Relaxed structures from a DFT study of interstitial O near the interface of amorphous HfO2 on amorphous In3GaZn2O8

They can include metastable forms and reference structures, such as a clean host or a free molecule. Learned potentials proposed many of the starting structures, and made any amorphous part.

A periodic cell (Ga20Hf80In60O321Zn40, charge -1, net moment 1 μB), relaxed in HSE06:
521
Lattice="11 11 0 -11 11 0 0 0 26.6804" pbc="T T T"
O 4.347 5.848 0.333
In 1.733 9.269 0.253
O 4.361 16.772 0.31
In 1.732 20.23 0.275
O -5.956 11.04 0.554
O 5.046 11.072 0.557
O -7.502 8.282 0.717
O 3.493 8.327 0.729
Ga 0.84 4.081 0.769
Ga 0.823 15.09 0.75
O -0.47 5.409 0.921
In -1.371 12.849 0.939
In -1.348 1.833 0.963
O -0.49 16.404 0.956
O 0.441 7.793 1.115
Zn -5.954 12.889 1.119
Zn 5.067 12.928 1.136
O 0.434 18.774 1.128
O -3.953 5.321 1.416
Zn -4.079 7.412 1.414
Zn 6.915 7.426 1.424
O -3.961 16.346 1.427
O -3.561 9.67 1.466
O 7.427 9.69 1.472
O -2.123 7.367 1.55
O -2.13 18.378 1.6
In -1.383 9.416 1.781
In -1.386 20.41 1.801
O 0.614 2.593 1.927
O 0.7 10.228 1.886
In -9.097 11.934 1.937
In 1.896 11.964 1.94
O 0.597 13.607 1.917
O 0.698 21.207 1.907
O 1.955 5.08 1.972
In -6.145 9.52 1.966
In 4.853 9.551 1.97
O 1.954 16.072 1.961
In 3.665 6.561 2.121
In 3.669 17.529 2.086
In -2.089 5.286 2.341
Zn -3.787 11.428 2.266
Zn 7.217 11.436 2.295
Ga 0.741 6.47 2.403
Zn -5.086 15.136 2.355
In -2.109 16.285 2.367
Ga 0.741 17.454 2.42
O -1.765 11.431 2.472
O 9.238 11.423 2.492
O -7.448 13.152 2.453
O 3.558 13.171 2.451
O -4.558 13.293 2.507
O 6.461 13.312 2.52
Zn 5.969 15.163 2.467
O -1.815 3.224 2.768
O -5.611 7.627 2.75
O 5.385 7.657 2.764
O -1.835 14.223 2.776
O -7.888 10.403 2.932
O 3.104 10.431 2.931
Zn 3.034 3.834 3.271
O 2.117 7.377 3.277
Zn 3.022 14.84 3.274
O 2.132 18.359 3.271
O 4.618 5.049 3.417
O 4.61 16.051 3.442
O -5.23 10.713 3.543
O 5.763 10.736 3.554
O -0.507 5.996 3.654
In 1.514 9.27 3.683
O -0.5 16.976 3.676
In 1.524 20.246 3.697
O -0.757 9.116 3.874
Zn -6.795 11.842 3.856
Zn 4.195 11.861 3.862
O -0.749 20.104 3.894
In 0.012 3.344 4.006
Zn 7.788 13.449 3.977
Zn -3.253 13.452 3.965
In -0.005 14.362 4.004
O -3.112 5.63 4.229
O 0.653 1.277 4.32
O 0.652 12.289 4.308
O -3.101 16.641 4.255
In -1.077 11.137 4.511
In 9.931 11.118 4.533
In -5.25 6.591 4.661
In 5.765 6.579 4.655
In -1.782 7.402 4.655
In -1.777 18.397 4.671
O 1.852 4 4.753
O 1.842 15.005 4.756
O -3.738 8.104 4.865
O 7.264 8.107 4.868
O -3.009 11.688 4.94
O 7.999 11.685 4.946
In -4.383 9.946 5.316
In 6.609 9.943 5.318
O -7.542 12.304 5.517
O 3.446 12.319 5.522
O -1.207 3.671 5.629
O -1.206 14.672 5.645
O 3.815 6.905 5.661
O -9.174 9.296 5.745
O 1.818 9.307 5.732
O -3.946 14.1 5.684
O 7.057 14.099 5.682
O 3.814 17.905 5.676
Ga -2.919 4.659 5.844
Ga -2.916 15.654 5.858
In 2.592 5.262 6.221
In 2.586 16.262 6.225
O -4.692 5.519 6.344
O -6.276 9.701 6.32
O 4.713 9.708 6.311
In -9.484 12.087 6.261
In 1.503 12.098 6.258
O -4.694 16.518 6.351
O -1.121 7.91 6.54
Ga -7.669 8.466 6.515
Ga 3.323 8.468 6.496
O -0.382 11.02 6.521
O 10.632 11.001 6.534
O -1.116 18.902 6.557
Ga -6.754 11.394 6.925
Ga 4.234 11.397 6.924
In -3.393 12.426 6.948
Zn -5.502 14.593 6.876
Zn 5.497 14.592 6.871
Zn 0.289 9.16 6.965
In 7.602 12.421 6.952
Zn 0.301 20.143 6.984
O -3.582 10.362 7.199
O 7.415 10.356 7.198
O -2.195 5.292 7.442
O -5.448 12.569 7.404
O 5.546 12.568 7.396
O 3.826 4.259 7.491
O 1.003 5.49 7.474
O 3.826 15.261 7.491
O -2.2 16.29 7.46
O 1.002 16.491 7.486
In -0.438 3.947 7.656
In -0.442 14.951 7.671
O 0.835 2.224 7.913
Ga -1.873 7.027 7.924
O -8.28 11.259 7.915
O 2.71 11.264 7.917
O 0.829 13.227 7.921
Ga -1.87 18.023 7.943
O -1.933 2.289 8.058
O -1.941 13.298 8.069
Zn -4.657 6.04 8.169
O 2.788 8.097 8.221
Zn -4.654 17.043 8.174
O 2.794 19.091 8.239
In -0.726 11.564 8.567
In 10.285 11.554 8.567
O -3.484 7.539 8.721
O 7.519 7.538 8.734
O 0.447 9.754 8.848
O -4.678 15.072 8.808
O 6.321 15.067 8.801
O 0.462 20.74 8.868
Zn 1.459 6.703 8.965
Zn 1.455 17.697 8.982
In -3.988 9.64 9.078
In 7.016 9.64 9.08
O -0.613 7.002 9.271
O -0.614 17.995 9.292
Zn -5.585 12.31 9.424
Zn 5.414 12.309 9.415
Zn -8.888 12.908 9.359
Zn 2.108 12.904 9.363
In 4.294 4.447 9.541
In -8.398 9.759 9.528
In 2.588 9.755 9.524
In 4.291 15.445 9.542
O -5.986 10.378 9.566
O 5.014 10.379 9.559
In -2.991 3.335 9.736
O -1.99 10.03 9.724
O 9.02 10.018 9.726
O 7.283 12.236 9.717
O -3.719 12.253 9.735
O -0.985 4.207 9.774
O -5.751 6.4 9.828
O 5.255 6.401 9.834
In -2.997 14.343 9.759
O -0.987 15.212 9.795
O -7.03 13.437 9.883
O 3.968 13.435 9.882
O 2.646 5.633 10.227
Ga -0.53 8.785 10.236
O 2.641 16.623 10.239
Ga -0.52 19.775 10.256
O -0.592 1.172 10.515
O -0.604 12.185 10.519
Ga -1.23 5.878 10.747
O 1.306 8.029 10.672
O -8.701 11.421 10.74
O 2.294 11.419 10.743
O 1.302 18.998 10.704
Ga -1.227 16.877 10.782
In -4.022 7.031 10.986
In 6.982 7.032 10.994
O -3.017 5.241 11.148
In 3.759 7.149 11.145
In 3.75 18.145 11.142
O 1.631 2.937 11.161
O -4.359 9.054 11.153
O 6.636 9.054 11.153
In 8.508 11.555 11.247
O 1.625 13.935 11.177
O -3.017 16.241 11.174
O -1.869 7.634 11.303
In -2.5 11.562 11.259
O -1.865 18.634 11.326
O -7.439 9.12 11.498
O 3.567 9.124 11.5
Ga -5.848 10.102 11.54
Ga 5.153 10.107 11.527
In -0.404 2.998 11.585
In -0.413 14.007 11.596
O -2.502 2.679 11.753
Zn -10.259 11.349 11.846
Zn 0.729 11.366 11.84
O -2.508 13.687 11.784
In -7.454 12.893 11.92
In 3.547 12.898 11.917
O -0.239 9.67 12.046
O 4.039 4.044 12.103
In 2.022 4.75 12.08
O -0.143 5.212 12.122
O 4.03 15.045 12.1
In 2.011 15.749 12.1
O -0.226 20.653 12.074
O -5.588 11.868 12.212
O 5.41 11.861 12.214
O -0.149 16.206 12.166
O -5.611 6.732 12.546
O 5.396 6.734 12.554
In 1.289 8.309 12.739
In 1.283 19.273 12.772
Zn -2.992 4.176 12.884
Zn -2.984 15.184 12.926
O -2.944 10.688 13.046
O 8.052 10.68 13.028
O -0.19 1.48 13.146
O 2.586 6.575 13.095
In -1.91 8.774 13.059
O 2.588 17.556 13.138
In -1.905 19.768 13.085
O -0.188 12.493 13.162
Ga 4.952 5.08 13.28
Ga 4.942 16.082 13.274
O -5.819 9.834 13.63
O -8.392 11.983 13.559
O 2.623 12.016 13.57
O 5.2 9.84 13.668
O -0.334 7.473 13.805
O -4.625 15.111 13.846
O 6.369 15.093 13.801
O 1.194 3.886 13.897
O 1.21 14.904 13.94
O -0.331 18.455 13.855
Zn -5.16 8.035 13.996
Zn 5.85 8.029 14.005
O -3.296 7.741 14.102
O 7.712 7.729 14.12
Hf -4.661 11.406 14.213
Hf 6.349 11.401 14.213
Hf -0.072 5.548 14.294
Zn -7.653 10.324 14.306
Zn 3.369 10.372 14.323
O -1.816 4.521 14.381
O -1.822 15.568 14.431
Hf -0.052 16.545 14.371
O 2.244 8.784 14.539
O 2.219 19.729 14.601
Hf 1.181 2.008 14.691
Zn -1.23 11.724 14.716
Zn 9.778 11.701 14.682
Hf 1.181 13.006 14.696
O 4.284 5.303 15.003
O 4.299 16.293 15.009
O -5.782 12.935 15.091
O 5.214 12.921 15.1
Hf 3.079 7.014 15.289
Hf 3.106 17.994 15.348
O -10.533 10.911 15.379
O 0.486 10.951 15.384
O -2.954 11.5 15.414
O 8.062 11.457 15.386
Zn -2.739 6.747 15.591
Zn -2.735 17.714 15.605
O -0.565 2.405 15.661
O 1.432 5.9 15.681
O -6.129 7.963 15.695
O 4.856 7.972 15.693
O -0.56 13.442 15.678
Hf -5.228 14.906 15.81
Hf 5.823 14.913 15.779
O 1.464 16.881 15.81
O -5.193 10.715 16.117
O -1.027 5.941 16.182
O 5.857 10.755 16.194
O -8.553 13.344 16.22
O 2.453 13.374 16.243
O -7.919 10.647 16.264
O 3.121 10.713 16.293
O -1.008 16.938 16.255
Hf -1.729 3.846 16.413
O -4.073 5.478 16.396
O 7.484 13.822 16.389
O -3.538 13.853 16.427
O -4.094 16.466 16.423
Hf -1.742 14.862 16.468
Hf -9.674 9.719 16.702
Hf 1.367 9.742 16.699
Hf -6.722 12.158 16.793
Hf 4.337 12.222 16.842
O 2.32 7.857 17.072
O -3.363 7.961 17.094
O 7.63 7.952 17.079
Hf 5.796 8.924 17.21
Hf -5.198 8.952 17.215
O 2.415 18.821 17.213
Hf 7.785 11.922 17.312
Hf -3.218 11.978 17.343
O -6.47 14.432 17.348
O 4.664 14.396 17.339
O -0.26 8.312 17.384
O -0.244 19.274 17.408
Hf 0.608 6.424 17.516
O 0.182 4.127 17.576
O 0.137 15.123 17.626
Hf 0.633 17.408 17.638
O -1.525 10.728 17.693
O 9.457 10.691 17.687
Hf 2.104 3.36 17.931
Hf 2.014 14.326 17.923
O -1.758 2.101 18.231
O -2.324 4.694 18.181
O -5.119 12.312 18.23
O -1.74 13.123 18.247
O -2.347 15.686 18.247
O 5.946 12.277 18.326
O 2.243 5.422 18.415
Hf -3.887 6.04 18.36
Hf -1.965 8.851 18.371
Hf -3.932 16.997 18.386
Hf -1.98 19.809 18.383
O -5.681 7.417 18.465
O 5.336 7.374 18.469
O -6.484 9.93 18.529
O 7.217 10.035 18.537
O -3.786 10.097 18.519
O -9.758 10.657 18.491
O 1.311 10.673 18.496
O 4.519 9.876 18.578
O -7.674 12.704 18.563
O 3.376 12.899 18.683
O 2.184 16.197 18.717
O 0.885 2.156 19.118
O 0.919 13.143 19.146
Hf -0.529 0.598 19.234
Hf -0.488 11.58 19.244
O -4.929 15.659 19.333
O 5.996 15.82 19.311
Hf -0.919 3.703 19.405
Hf -5.915 13.959 19.421
Hf 5.25 14.015 19.444
O -0.206 5.91 19.475
O -2.596 7.2 19.501
Hf -7.32 8.214 19.458
Hf -0.969 14.7 19.48
O -0.316 16.892 19.535
O -2.672 18.181 19.519
Hf 3.78 8.154 19.591
O 2.979 3.983 19.796
O 1.547 18.758 19.769
O 1.708 7.731 19.866
O -0.928 9.492 20.009
Hf 5.927 10.746 20.039
Hf -5.062 10.855 20.032
O -1 20.507 20.034
Hf -8.546 11.716 20.093
Hf 2.523 11.696 20.104
O -4.227 13.129 20.388
Hf 1.684 5.682 20.524
O 6.837 13.457 20.506
Hf 1.545 16.82 20.637
O -1.19 1.99 20.699
O -2.286 4.544 20.675
O 3.836 6.484 20.706
O -6.569 12.095 20.72
O 4.539 12.066 20.737
O -1.145 12.935 20.707
O 3.659 17.598 20.68
O -8.297 9.771 20.772
O 2.781 9.777 20.836
O -2.332 15.459 20.824
O -5.935 9.116 20.911
O 5.122 9.055 20.985
O -10.386 11.236 21.026
O 0.673 11.202 21.012
O 0.496 15.013 21.04
O 0.418 4.046 21.063
Hf -1.601 6.344 21.119
O 4.319 14.72 21.147
Hf 0.774 9.069 21.208
Hf -1.704 17.331 21.178
Hf 0.714 20.097 21.199
O -3.664 10.597 21.389
O 7.349 10.693 21.388
O -6.085 14.626 21.438
O -8.701 13.035 21.72
O 2.334 12.958 21.722
Hf -3.817 14.401 21.833
O 0.17 7.009 21.886
O 0.128 18.009 21.877
Hf -3.454 3.506 21.974
Hf 0.295 2.199 22.086
O -2.877 7.595 22.095
Hf 0.354 13.163 22.056
O -2.942 18.669 22.082
Hf 4.425 16.521 22.233
O -4.555 5.215 22.385
Hf 4.489 5.534 22.374
O -4.479 16.321 22.438
O 2.319 5.639 22.477
O 2.274 16.644 22.534
Hf -7.087 9.163 22.606
Hf 8.26 9.562 22.647
Hf 3.922 9.218 22.68
Hf -2.74 9.511 22.656
Hf -6.866 13.133 22.715
Hf 4.187 13.194 22.659
O -0.724 9.412 22.801
O 1.981 19.567 22.83
O -0.735 20.425 22.818
O 2.006 8.588 22.873
O -2.091 5.341 23.047
O -6.788 11.052 23.142
O -1.99 16.57 23.142
O 4.241 11.11 23.163
O 6.235 13.386 23.25
O -2.265 13.752 23.21
O -2.056 2.628 23.275
O -6.18 7.395 23.268
O 4.82 7.445 23.325
O -4.842 13.286 23.314
O 4.072 15.079 23.635
O 0.62 0.703 23.735
O 3.995 4.047 23.697
O 0.642 11.69 23.721
O 0.453 3.276 23.841
Hf -3.67 6.577 23.783
Hf 1.378 6.846 23.756
O 0.368 14.238 23.804
Hf -3.655 17.646 23.825
Hf 1.354 17.868 23.823
O -2.343 10.937 24.222
O -3.657 8.635 24.259
O 7.356 8.694 24.269
O 8.657 10.942 24.256
Hf -1.321 15.231 24.512
Hf -1.258 4.246 24.567
Hf -3.435 12.713 24.649
O -7.774 12.813 24.626
O 3.227 12.895 24.583
Hf -0.449 10.262 24.677
Hf 7.569 12.723 24.665
Hf -0.455 21.267 24.703
O -0.009 5.922 24.908
O -7.232 9.204 24.853
O 3.772 9.277 24.888
O -5.187 5.832 24.993
O 5.773 5.835 24.985
O 2.853 6.323 25.007
O -4.84 11.177 24.959
O 6.167 11.223 24.961
O -0.025 16.906 24.961
O 2.839 17.314 25.03
O 0.614 8.519 25.244
O 0.61 19.514 25.249
Hf 1.184 1.922 25.269
Hf -6.848 11.106 25.297
Hf 4.155 11.197 25.304
Hf 1.164 12.93 25.261
O -2.95 3.525 25.474
O -2.507 6.227 25.452
O -2.938 14.488 25.532
O -2.574 17.233 25.547
Hf -6.475 7.393 25.572
Hf 4.511 7.436 25.597
Hf 3.844 15.337 25.598
Hf 3.847 4.386 25.652
Hf -3.666 9.895 26.065
Hf 7.339 9.922 26.075
O -0.128 0.594 26.209
O -0.396 3.141 26.224
O -1.666 9.165 26.21
O -0.144 11.598 26.183
O -0.399 14.151 26.205
O -1.667 20.168 26.238
O 2.174 3.528 26.304
Zn -4.244 4.683 26.303
Hf -0.918 7.133 26.35
O 2.156 14.538 26.28
Zn -4.196 15.736 26.288
O 5.271 14.194 26.396
Hf -0.94 18.108 26.382
O -4.935 8.32 26.545
O 6.084 8.328 26.534
O -8.608 11.271 26.533
O 2.385 11.339 26.517
O -5.734 14.277 26.508
O -3.029 11.952 26.623
O 7.98 11.985 26.633
